Relaxed crystal structures

W11Al4 (P42/mnm), relaxed in r2SCAN:
{"group": "P4_2/mnm", "cell": {"a": 9.611, "c": 4.995}, "sites": [["W", "2a", 0, 0, 0], ["W", "4f", 0.3943, 0.3943, 0], ["W", "8i", 0.1284, 0.4628, 0], ["W", "8j", 0.1791, 0.1791, 0.2495], ["Al", "8i", 0.069, 0.736, 0]]}

W11Al4 (P-1), relaxed in r2SCAN:
{"group": "P-1", "cell": {"a": 5.08, "b": 7.154, "c": 7.102, "alpha": 66.61, "beta": 96.38, "gamma": 98.36}, "sites": [["W", "1a", 0, 0, 0], ["W", "2i", 0.4487, 0.8636, 0.1966], ["Al", "2i", 0.9284, 0.7362, 0.3979], ["W", "2i", 0.4168, 0.6029, 0.5986], ["W", "2i", 0.8644, 0.4669, 0.799], ["W", "2i", 0.3167, 0.337, -0.0045], ["Al", "2i", 0.7918, 0.1988, 0.1991], ["W", "2i", 0.2795, 0.0698, 0.3954]]}

W11Al4 (P-1), relaxed in r2SCAN:
{"group": "P-1", "cell": {"a": 5.208, "b": 7.029, "c": 7.056, "alpha": 66.38, "beta": 97.83, "gamma": 97.97}, "sites": [["W", "1a", 0, 0, 0], ["W", "2i", 0.4614, 0.8624, 0.195], ["W", "2i", 0.928, 0.7413, 0.4026], ["Al", "2i", 0.3954, 0.5982, 0.6007], ["W", "2i", 0.8678, 0.4645, 0.7925], ["W", "2i", 0.3217, 0.3366, 0.0052], ["Al", "2i", 0.8, 0.1993, 0.1968], ["W", "2i", 0.2745, 0.0611, 0.3973]]}
